Relaxed point defects in MgGeAs2 (I-42d)

Each is one defect in a periodic cell, named by the atoms that it adds and removes. Nearby atoms may have rearranged, and its site needn't be the most stable one. Unless it was free, the lattice is the bulk crystal's, which may come from another functional.

Mg in place of one As atom (As23Ge12Mg13, charge -2, atomic moments summing to 0.4 μB), relaxed in r2SCAN+rVV10:
48
Lattice="-8.9217 2.9739 -5.5222 -2.9739 8.9217 5.5222 2.9739 8.9217 -5.5222" pbc="T T T"
Mg -5.976 9.008 -8.54
Ge -3.417 11.731 -8.524
Mg -6.204 14.861 -8.252
As -7.498 7.393 -7.193
As -7.495 13.095 -6.87
As -4.545 10.353 -6.838
Ge -6.256 5.858 -5.789
Mg -2.887 8.89 -5.493
Ge -5.984 11.772 -5.498
Mg -2.86 14.71 -5.506
Mg -8.176 3.654 -4.979
As 1.387 7.632 -4.386
As -4.706 7.35 -4.343
As -1.281 10.453 -4.158
As -4.608 13.305 -4.172
As -7.258 16.334 -4.222
As -7.403 10.343 -4.11
Mg -6.253 5.525 -3.123
Mg -3.103 5.817 -2.831
Ge -5.989 8.812 -2.839
Ge -0.051 8.837 -2.835
Mg -2.974 11.848 -2.765
Ge -5.956 14.829 -2.827
Mg -9.043 11.86 -2.748
Mg -2.866 17.873 -2.601
As -4.643 4.062 -1.552
As -1.597 7.483 -1.472
As -7.499 13.543 -1.479
As -7.39 7.377 -1.4
As -4.539 10.207 -1.43
As -1.48 13.537 -1.406
As -4.453 16.158 -1.408
As -1.158 1.428 -1.146
As -10.496 10.467 -1.064
Ge -2.811 3 -0.064
Mg -0.028 5.905 -0.088
Ge -3.023 8.876 -0.058
Mg -6.099 11.848 -0.052
Ge -8.859 8.931 -0.042
Mg -0.001 11.877 -0.038
Ge -2.961 14.851 -0.001
As -1.661 10.39 1.283
As -4.391 13.32 1.297
As -4.364 7.441 1.387
As -1.641 4.622 1.475
As -7.582 10.352 1.497
Ge -3.06 11.818 2.705
Ge -2.952 6.11 2.879

Mg in place of one Ge atom (As24Ge11Mg13, charge -2), relaxed in r2SCAN+rVV10:
48
Lattice="-8.9217 2.9739 -5.5222 -2.9739 8.9217 5.5222 2.9739 8.9217 -5.5222" pbc="T T T"
Mg -5.966 11.884 -10.981
Mg -5.894 8.944 -8.309
Mg -6.018 14.836 -8.283
As -4.403 10.552 -7.019
As -7.433 7.301 -6.924
As -7.553 13.292 -6.94
Mg -3.075 8.969 -5.567
Ge -5.956 5.935 -5.542
Mg -8.917 8.942 -5.518
Mg -5.955 11.903 -5.54
Ge -0.04 11.906 -5.524
Mg -8.907 14.868 -5.51
Ge -5.915 17.807 -5.517
Mg -2.962 14.793 -5.431
As -4.619 7.421 -4.152
As -1.454 10.448 -4.186
As -7.269 4.448 -4.131
As 1.295 7.475 -4.067
As -7.315 10.303 -4.098
As -7.26 16.337 -4.134
As -4.569 13.411 -4.039
Ge -5.892 2.896 -2.827
Mg -2.97 5.948 -2.789
Ge -6.028 8.838 -2.755
Ge -0.084 9.032 -2.771
Mg -8.894 11.811 -2.774
Mg -2.97 11.962 -2.706
Ge -5.864 14.904 -2.746
Ge 0.017 14.863 -2.737
Mg -2.981 17.847 -2.744
As -1.488 1.634 -1.352
As -4.458 4.312 -1.423
As -1.497 7.585 -1.396
As -4.447 10.19 -1.432
As -7.44 13.558 -1.437
As -7.434 7.468 -1.326
As -10.409 10.258 -1.319
As -1.463 13.559 -1.299
As -4.473 16.27 -1.293
Mg -5.906 11.906 -0.141
Ge -2.985 8.899 0.007
Ge -2.969 14.916 0.031
As -1.637 4.48 1.346
As -7.474 10.412 1.282
As -4.319 7.423 1.416
As -1.617 10.381 1.395
As -4.323 13.361 1.35
Ge -2.972 11.878 2.751

Mg in place of one Ge atom (As24Ge11Mg13, charge -1, atomic moments summing to 0.5 μB), relaxed in r2SCAN+rVV10:
48
Lattice="-8.9217 2.9739 -5.5222 -2.9739 8.9217 5.5222 2.9739 8.9217 -5.5222" pbc="T T T"
Mg -5.963 11.885 -10.994
Mg -5.942 8.915 -8.334
As -4.431 10.552 -7.076
As -7.517 13.3 -7.003
As -7.439 7.293 -6.921
Ge -5.945 5.937 -5.551
Mg -3.088 8.992 -5.547
Mg -5.943 11.897 -5.488
Ge -0.037 11.902 -5.528
Mg -8.903 14.843 -5.483
Ge -5.911 17.813 -5.511
Mg -2.94 14.813 -5.435
As -7.259 4.446 -4.159
As -4.622 7.429 -4.156
As -1.454 10.469 -4.174
As 1.293 7.477 -4.088
As -7.323 10.293 -4.109
As -7.242 16.327 -4.133
As -4.566 13.454 -4.049
Ge -5.883 2.916 -2.843
Mg -8.94 5.937 -2.803
Mg -2.973 5.945 -2.794
Ge -0.092 9.002 -2.775
Mg -8.894 11.802 -2.771
Ge -6.027 8.84 -2.748
Mg -2.986 11.964 -2.7
Ge -5.867 14.913 -2.709
Ge 0.012 14.862 -2.719
Mg -2.977 17.843 -2.737
As -1.488 1.629 -1.351
As -4.462 4.315 -1.42
As -1.507 7.58 -1.388
As -4.451 10.191 -1.431
As -7.438 13.55 -1.437
As -7.431 7.475 -1.325
As -10.406 10.252 -1.315
As -1.471 13.548 -1.295
As -4.474 16.285 -1.277
Mg -5.907 11.906 -0.129
Mg -0.003 5.95 0.006
Ge -2.985 8.905 0.016
Ge -2.982 14.908 0.042
As -7.469 10.404 1.291
As -1.658 4.483 1.352
As -4.312 7.427 1.422
As -1.62 10.374 1.406
As -4.324 13.355 1.359
Ge -2.976 11.875 2.758

Ge in place of one Mg atom (As24Ge13Mg11, charge +2), relaxed in r2SCAN+rVV10:
48
Lattice="-8.9217 2.9739 -5.5222 -2.9739 8.9217 5.5222 2.9739 8.9217 -5.5222" pbc="T T T"
Ge -3.008 11.809 -8.258
Mg -6.019 14.906 -8.262
Mg -5.903 8.9 -8.228
As -7.459 7.27 -6.9
As -7.418 13.247 -6.868
As -4.471 10.52 -6.821
Ge -5.978 5.913 -5.571
Ge -5.956 11.9 -5.49
Ge -0.02 11.877 -5.467
Mg -8.901 14.908 -5.536
Ge -5.97 17.876 -5.462
Mg -3.023 8.844 -5.439
As 1.445 7.475 -4.152
As -7.394 4.404 -4.142
As -4.698 7.344 -4.077
As -7.317 10.396 -4.149
As -1.355 10.38 -4.129
As -4.591 13.395 -4.149
As -7.295 16.364 -4.114
Mg -2.965 5.931 -2.77
Ge -5.987 8.932 -2.762
Ge 0.037 8.975 -2.758
Mg -2.985 11.899 -2.775
Mg -8.892 11.95 -2.802
Ge -5.931 14.868 -2.768
Mg -3.003 17.781 -2.8
As -1.447 1.553 -1.367
As -4.442 4.267 -1.415
As -7.505 7.636 -1.387
As -1.46 7.575 -1.44
As -4.466 10.26 -1.4
As -10.462 10.356 -1.376
As -7.417 13.522 -1.382
As -1.472 13.531 -1.411
As -4.475 16.215 -1.35
Mg -5.97 5.947 -0.064
Ge -2.945 8.935 -0.062
Ge -2.933 14.875 -0.054
Mg -0.015 5.955 -0.024
Mg -5.9 11.931 -0.001
As -4.33 7.46 1.293
As -1.594 10.407 1.322
As -1.64 4.501 1.38
As -7.559 10.444 1.381
As -4.256 13.41 1.407
Ge -3.05 5.986 2.711
Ge -2.907 11.859 2.724
Ge -2.98 8.92 5.515
